Relaxed structures: P42/mnm IrO2(110) on Fm-3m NaBr(100)

4 cells of IrO2(110) on 5 of NaBr(100), with [1-1-2] along [01-3]; the film is strained by +4.2% and +4.2% in the plane and −1.7% along its normal. The learned potential PET-MAD placed the film on the substrate, for up to three pairs of terminations. DFT then relaxed up to 6 Å on each side of the interface, with the rest of the substrate held and the rest of the film rigid, and the same atoms of each slab alone.

The strained slab of P42/mnm IrO2(110) alone (32 Ir and 64 O atoms), relaxed in r2SCAN+rVV10:
96
Lattice="4.165 8.3299 0 -8.3299 4.165 0 0 0 25.6" pbc="T T F"
O -0.007 2.109 6.992
O -1.048 5.233 6.992
O -2.09 8.356 6.992
O -3.131 11.48 6.992
O -2.47 3.023 8.103
Ir -0.528 3.671 8.116
O 1.414 4.318 8.102
Ir -7.816 4.712 8.117
O -5.874 5.359 8.102
O -3.511 6.147 8.102
Ir -1.569 6.795 8.117
O 0.372 7.442 8.102
O 2.736 8.23 8.102
O -4.553 9.271 8.102
Ir -2.61 9.918 8.117
O -0.669 10.566 8.102
Ir -4.172 4.191 8.195
Ir 2.075 6.274 8.195
Ir -5.214 7.315 8.195
Ir 1.034 9.398 8.195
O -0.009 2.109 9.307
O -1.049 5.232 9.307
O -2.091 8.356 9.307
O -3.132 11.479 9.307
O -4.174 4.189 10.092
O 2.073 6.272 10.092
O -5.215 7.313 10.092
O 1.032 9.395 10.092
Ir -0.008 2.108 11.239
Ir -3.652 2.628 11.249
O -1.709 3.276 11.239
O 0.652 4.063 11.24
O -6.637 5.104 11.24
Ir -1.05 5.232 11.239
Ir -4.694 5.751 11.249
O -2.751 6.4 11.239
O -0.389 7.187 11.241
Ir 1.554 7.834 11.25
Ir -2.091 8.355 11.239
O 3.497 8.482 11.239
Ir -5.735 8.875 11.249
O -3.792 9.523 11.239
O -1.431 10.31 11.24
Ir -3.132 11.479 11.239
O -4.173 4.189 12.413
O 2.075 6.272 12.413
O -5.214 7.313 12.413
O 1.034 9.395 12.413
O -0.009 2.108 13.187
O -1.051 5.232 13.187
O -2.092 8.355 13.187
O -3.133 11.479 13.187
O -2.467 3.025 14.369
Ir -0.53 3.669 14.365
Ir -4.175 4.192 14.367
O 1.406 4.316 14.371
Ir -7.819 4.71 14.365
O -5.882 5.357 14.371
O -3.509 6.148 14.369
Ir 2.072 6.275 14.367
Ir -1.571 6.792 14.365
Ir -5.216 7.316 14.367
O 0.365 7.44 14.371
O 2.739 8.231 14.369
O -4.55 9.272 14.369
Ir 1.031 9.398 14.367
Ir -2.612 9.916 14.365
O -0.676 10.563 14.371
O -0.015 2.105 15.525
O -1.057 5.228 15.525
O -2.098 8.352 15.525
O -3.139 11.476 15.525
O -4.173 4.195 16.299
O 2.074 6.278 16.299
O -5.215 7.319 16.299
O 1.033 9.401 16.299
Ir -0.01 2.115 17.427
Ir -1.051 5.238 17.427
Ir -2.093 8.362 17.427
Ir -3.134 11.486 17.427
Ir -3.652 2.634 17.519
Ir -4.693 5.757 17.519
Ir 1.555 7.84 17.519
Ir -5.734 8.881 17.519
O -1.707 3.281 17.556
O 0.648 4.066 17.558
O -6.641 5.108 17.558
O -2.749 6.405 17.556
O -0.393 7.19 17.558
O 3.499 8.487 17.556
O -3.79 9.529 17.556
O -1.435 10.314 17.558
O -4.171 4.196 18.617
O 2.077 6.278 18.617
O -5.212 7.32 18.617
O 1.035 9.402 18.617
